Relaxed structures from a DFT study of these cases:
- tricarbonyl(trimethylenemethane)ruthenium adsorbed on a full inhibitor layer of butanethiol (bound by BuSH + OH* → C4H9S* + H2O; 3.1 per nm²) on amorphous Ta2O5 with 4.7 OH per nm²
- the reaction O-H* + Ru(tmm)(CO)3 → O-Ru(CO)3(tmm·H)* (Ru(tmm)(CO)3 = tricarbonyl(trimethylenemethane)ruthenium) at a full inhibitor layer of butanethiol (bound by BuSH + OH* → C4H9S* + H2O; 3.1 per nm²) on amorphous Ta2O5 with 4.7 OH per nm²
- the reaction Ru(tmm)(CO)3 → Ru(tmm)(CO)2* + CO (Ru(tmm)(CO)3 = tricarbonyl(trimethylenemethane)ruthenium) at a full inhibitor layer of butanethiol (bound by BuSH + OH* → C4H9S* + H2O; 3.1 per nm²) on amorphous Ta2O5 with 4.7 OH per nm²
- the reaction [C4H9S]* + Ru(tmm)(CO)3 → [C4H9S]Ru(tmm)(CO)2* + CO (Ru(tmm)(CO)3 = tricarbonyl(trimethylenemethane)ruthenium) at a full inhibitor layer of butanethiol (bound by BuSH + OH* → C4H9S* + H2O; 3.1 per nm²) on amorphous Ta2O5 with 4.7 OH per nm²
- tricarbonyl(trimethylenemethane)ruthenium adsorbed on a full inhibitor layer of butanethiol (bound by BuSH + OH* → C4H9S* + H2O; 3.1 per nm²), less one molecule per cell, on amorphous Ta2O5 with 4.7 OH per nm²
- the reaction O-H* + Ru(tmm)(CO)3 → O-Ru(CO)3(tmm·H)* (Ru(tmm)(CO)3 = tricarbonyl(trimethylenemethane)ruthenium) at a full inhibitor layer of butanethiol (bound by BuSH + OH* → C4H9S* + H2O; 3.1 per nm²), less one molecule per cell, on amorphous Ta2O5 with 4.7 OH per nm²
- the reaction [C4H9S]* + Ru(tmm)(CO)3 → [C4H9S]Ru(tmm)(CO)2* + CO (Ru(tmm)(CO)3 = tricarbonyl(trimethylenemethane)ruthenium) at a full inhibitor layer of butanethiol (bound by BuSH + OH* → C4H9S* + H2O; 3.1 per nm²), less one molecule per cell, on amorphous Ta2O5 with 4.7 OH per nm²
- the reaction Ru(tmm)(CO)3 → Ru(tmm)(CO)2* + CO (Ru(tmm)(CO)3 = tricarbonyl(trimethylenemethane)ruthenium) at a full inhibitor layer of butanethiol (bound by BuSH + OH* → C4H9S* + H2O; 3.1 per nm²), less one molecule per cell, on amorphous Ta2O5 with 4.7 OH per nm²

They can include metastable forms and reference structures, such as a clean host or a free molecule. Learned potentials proposed many of the starting structures, and made any amorphous part.

A slab (C18H42O65RuS3Ta24), relaxed in r2SCAN+rVV10 with the first 49 atoms held:
153
Lattice="11.1278 0 0 -0.443 11.4116 0 0 0 30" pbc="T T F"
H 3.724 9.519 6
H 2.882 7.387 6.176
O 2.842 9.295 6.318
O 2.924 6.495 6.567
H 0.595 9.244 6.573
H 1.854 0.684 7.546
O 0.745 9.534 7.479
H 6.773 5.905 7.679
O 9.882 7.999 7.74
O 7.698 6.181 7.752
O 4.599 10.291 7.785
O 2.536 0.328 8.125
O 4.84 5.154 8.054
Ta 2.679 9.712 8.248
Ta 3.183 6.081 8.387
O 7.596 0.341 8.471
O 9.711 10.951 8.577
H 5.228 4.593 8.747
O 1.61 5.16 8.701
O 10.525 2.332 8.774
O 10.202 5.142 8.752
Ta 9.133 6.652 8.841
O 3.209 7.957 8.753
Ta 5.841 0.005 9.033
O 1.934 2.64 8.963
Ta 10.502 9.309 9.037
O 4.866 1.625 9.154
Ta 9.224 1.087 9.33
Ta 0.371 3.85 9.551
O 7.918 2.576 9.663
O 1.227 9.525 9.707
Ta 3.028 1.444 9.814
O 8.508 8.423 9.819
O 3.427 10.754 9.916
O -0.254 7.551 10.129
O 3.652 5.793 10.381
O 8.093 5.995 10.474
O 5.946 4.169 10.618
O 5.814 10.594 10.649
Ta 7.89 4.029 10.814
O 9.86 3.814 10.904
O 9.649 0.663 11.041
O 5.704 8.032 10.97
O 10.435 9.963 11.014
O 1.763 1.004 11.234
O 3.557 2.826 11.165
O 1.224 3.877 11.188
Ta 7.494 7.897 11.373
O 2.809 8.551 11.393
Ta 4.371 9.517 11.548
Ta 4.329 4.609 11.551
Ta 0.804 8.446 11.555
Ta 0.217 0.001 12.232
O 1.307 6.783 12.502
O 7.678 9.394 12.485
O 3.787 11.15 12.513
O -0.043 2.028 12.59
O 7.965 3.499 12.563
Ta 1.938 2.724 12.718
O 10.252 8.049 12.731
O 1.016 9.99 12.702
O 5.372 5.562 12.849
Ta 9.969 3.558 13.039
O 2.94 4.606 13.011
O 7.707 6.829 13.028
O 9.914 5.396 13.07
O 4.858 8.932 13.273
O 3.605 2.256 13.601
O 9.715 11.003 13.662
O 1.646 0.87 13.782
O 0.801 3.928 13.875
O 7.373 0.247 14.136
Ta 3.502 0.371 14.069
Ta 1.711 5.823 14.062
Ta 9.629 7.033 14.125
Ta 8.13 10.193 14.189
Ta 6.503 5.887 14.311
O 2.969 7.193 14.55
O 9.256 3.107 14.704
O 0.141 6.61 14.937
Ta 4.171 8.54 15.033
O 8.709 8.519 15
O 3.024 10.046 14.994
O 6.361 4.146 15.065
O 8.313 5.709 15.255
O 5.589 7.076 15.323
O 4.929 0.805 15.353
O 6.096 9.658 15.411
H 3.296 3.091 15.615
Ta 6.661 0.44 15.96
Ta 7.99 3.83 16.01
O 8.209 10.994 16.127
H 6.418 9.174 16.185
O 7.362 2.111 16.498
H 1.78 2.83 16.499
C 2.76 3.315 16.536
S 2.497 5.127 16.538
H 8.507 10.489 16.889
O 9.993 3.688 16.999
H 0.924 8.081 17.292
H 3.3 0.707 17.434
H 4.633 2.82 17.473
C 10.771 4.414 17.516
H 10.281 7.595 17.497
S 3.956 8.738 17.471
C 3.57 2.83 17.74
O 5.841 11.154 17.675
H 5.988 7.45 17.789
H 5.186 10.426 17.822
C 0.173 7.547 17.863
S 7.416 4.783 18.138
C 3.126 1.451 18.222
H 2.042 1.47 18.39
Ru 0.822 5.456 18.402
H 4.573 6.615 18.404
C 5.071 7.587 18.366
H 3.475 3.543 18.565
H 8.904 2.176 18.673
H 6.471 2.706 18.899
H 2.509 7.674 19.136
C 7.234 3.37 19.306
C 0.388 7.311 19.254
H 4.911 0.981 19.362
C 3.829 1.016 19.501
H 9.557 6.39 19.507
C 8.51 2.602 19.599
C 1.353 4.125 19.631
C 1.74 7.124 19.659
H 5.859 9.111 19.664
H 3.504 0.02 19.81
C 5.367 8.135 19.754
H 9.875 0.2 19.877
C 10.584 6.4 19.853
H 9.28 3.281 19.985
H 7.185 7.02 20.042
H 7.462 0.825 20.194
H 6.838 3.825 20.218
H 3.61 1.711 20.315
H 4.427 8.315 20.285
O 1.528 3.386 20.497
C 8.263 1.463 20.585
C 6.248 7.201 20.578
H 5.754 6.226 20.664
H 1.941 6.836 20.684
C 9.519 0.633 20.816
H 10.745 6.095 20.88
H 10.329 1.245 21.219
H 7.901 1.869 21.536
H 8.895 11.225 21.512
H 7.051 8.727 21.888
C 6.541 7.764 21.962
H 7.178 7.093 22.54
H 5.619 7.921 22.526
